Relaxed structures: P42/mnm RuO2(101) on Pnma GeS(100)

2 cells of RuO2(101) on 3 of GeS(100), with [010] along [001]; the film is strained by −0.8% and −1.3% in the plane and +1.0% along its normal. The learned potential PET-MAD placed the film on the substrate, for up to three pairs of terminations. DFT then relaxed up to 6 Å on each side of the interface, with the rest of the substrate held and the rest of the film rigid, and the same atoms of each slab alone.

The interface (30 Ge, 40 O, 20 Ru and 30 S atoms), relaxed in r2SCAN+rVV10:
120
Lattice="0 4.4093 0 -10.8062 0 0 0 0 51.2" pbc="T T F"
Ge -8.105 2.646 6.835
Ge -4.503 2.646 6.835
Ge -0.901 2.646 6.835
S -9.903 4.247 7.146
S -6.301 4.247 7.146
S -2.699 4.247 7.146
S -8.101 2.056 9.177
S -4.499 2.056 9.177
S -0.897 2.056 9.177
Ge -9.902 0.457 9.478
Ge -6.3 0.457 9.478
Ge -2.698 0.457 9.478
Ge -8.105 3.83 12.2
Ge -4.503 3.83 12.2
Ge -0.9 3.83 12.2
S -9.906 2.235 12.495
S -6.304 2.235 12.495
S -2.702 2.235 12.495
S -8.105 0.03 14.565
S -4.503 0.03 14.565
S -0.9 0.03 14.565
Ge -9.906 1.626 14.861
Ge -6.304 1.626 14.861
Ge -2.702 1.626 14.861
Ge -8.105 2.784 17.459
Ge -4.503 2.784 17.459
Ge -0.9 2.784 17.459
S -9.906 4.379 17.755
S -6.304 4.379 17.755
S -2.702 4.379 17.755
S -8.105 2.174 19.825
S -4.503 2.174 19.825
S -0.9 2.174 19.825
Ge -9.906 0.579 20.12
Ge -6.304 0.579 20.12
Ge -2.702 0.579 20.12
Ge -8.105 3.83 22.719
Ge -4.503 3.83 22.719
Ge -0.9 3.83 22.719
S -9.906 2.235 23.014
S -6.304 2.235 23.014
S -2.702 2.235 23.014
S -8.105 0.03 25.084
S -4.503 0.03 25.084
S -0.9 0.03 25.084
Ge -9.906 1.626 25.379
Ge -6.304 1.626 25.379
Ge -2.702 1.626 25.379
Ge -0.825 3.171 27.513
Ge -4.565 3.176 27.627
Ge -8.066 3.073 27.931
S -9.945 0.179 28.148
S -2.684 0.18 28.136
S -6.235 0.171 28.319
S -8.263 2.693 30.354
Ge -2.733 0.341 30.706
S -4.077 2.305 30.862
Ge -9.533 0.364 31.14
S -0.988 1.794 31.093
Ge -6.294 2.395 31.589
O -5.6 3.848 32.473
O -10.701 3.971 32.478
O -2.724 4.35 32.532
O -8.261 0.084 32.63
Ru -1.146 0.88 33.261
Ru -3.9 2.983 33.277
Ru -6.625 0.877 33.365
Ru -9.282 3.046 33.453
O -5.004 1.643 34.122
O -2.316 2.176 34.087
O -10.429 1.699 34.162
O -7.714 2.185 34.212
O -3.74 3.852 35.087
O -1.039 4.378 35.082
O -9.128 3.88 35.185
O -6.424 4.346 35.19
Ru -10.277 0.824 35.923
Ru -4.833 0.797 35.911
Ru -2.149 3.022 35.882
Ru -7.535 3.015 35.964
O -8.668 1.671 36.741
O -3.245 1.663 36.703
O -5.946 2.147 36.731
O -0.564 2.172 36.715
O -7.381 3.871 37.731
O -1.981 3.874 37.682
O -10.093 4.367 37.709
O -4.676 4.358 37.698
Ru -8.494 0.81 38.498
Ru -3.091 0.81 38.498
Ru -5.793 3.016 38.5
Ru -0.39 3.016 38.5
O -6.897 1.658 39.292
O -1.494 1.658 39.292
O -9.61 2.172 39.29
O -4.207 2.172 39.29
O -5.623 3.866 40.271
O -0.22 3.866 40.271
O -8.324 4.373 40.27
O -2.921 4.373 40.27
Ru -6.735 0.794 41.08
Ru -1.332 0.794 41.08
Ru -9.438 3.039 41.08
Ru -4.035 3.039 41.08
O -10.551 1.667 41.854
O -5.148 1.667 41.854
O -7.851 2.161 41.853
O -2.448 2.161 41.853
O -9.276 3.904 42.846
O -3.873 3.904 42.846
O -6.571 4.331 42.845
O -1.168 4.331 42.845
Ru -10.367 0.919 43.616
Ru -4.964 0.919 43.616
Ru -7.665 2.909 43.619
Ru -2.262 2.909 43.619
O -8.876 1.733 44.371
O -3.473 1.733 44.371
O -6.172 2.105 44.373
O -0.769 2.105 44.373

The strained slab of P42/mnm RuO2(101) alone (40 O and 20 Ru atoms), relaxed in r2SCAN+rVV10:
60
Lattice="0 4.4093 0 -10.8062 0 0 0 0 25.6" pbc="T T F"
O -5.437 3.947 6.932
O -0.034 3.947 6.932
O -8.137 4.307 6.934
O -2.734 4.307 6.934
Ru -6.649 0.71 7.683
Ru -1.246 0.71 7.683
Ru -9.351 3.137 7.684
Ru -3.948 3.137 7.684
O -10.431 1.706 8.456
O -5.028 1.706 8.456
O -7.73 2.14 8.456
O -2.327 2.14 8.456
O -9.126 3.889 9.442
O -3.723 3.889 9.442
O -6.424 4.367 9.441
O -1.021 4.367 9.441
Ru -10.249 0.836 10.221
Ru -4.846 0.836 10.221
Ru -7.548 3.01 10.22
Ru -2.144 3.01 10.22
O -8.657 1.676 11.029
O -3.254 1.676 11.029
O -5.956 2.17 11.03
O -0.553 2.17 11.03
O -7.387 3.881 12.005
O -1.984 3.881 12.005
O -10.089 4.374 12.005
O -4.686 4.374 12.005
Ru -8.497 0.819 12.802
Ru -3.094 0.819 12.802
Ru -5.795 3.025 12.804
Ru -0.392 3.025 12.804
O -6.9 1.667 13.596
O -1.497 1.667 13.596
O -9.613 2.181 13.594
O -4.209 2.181 13.594
O -5.626 3.876 14.575
O -0.223 3.876 14.575
O -8.326 4.382 14.574
O -2.923 4.382 14.574
Ru -6.737 0.803 15.384
Ru -1.334 0.803 15.384
Ru -9.441 3.048 15.384
Ru -4.038 3.048 15.384
O -10.554 1.676 16.158
O -5.151 1.676 16.158
O -7.853 2.17 16.157
O -2.45 2.17 16.157
O -6.573 4.34 17.149
O -1.17 4.34 17.149
O -9.279 3.913 17.15
O -3.876 3.913 17.15
Ru -10.369 0.928 17.92
Ru -4.966 0.928 17.92
Ru -7.668 2.918 17.923
Ru -2.265 2.918 17.923
O -8.879 1.742 18.675
O -3.475 1.742 18.675
O -6.175 2.114 18.677
O -0.772 2.114 18.677
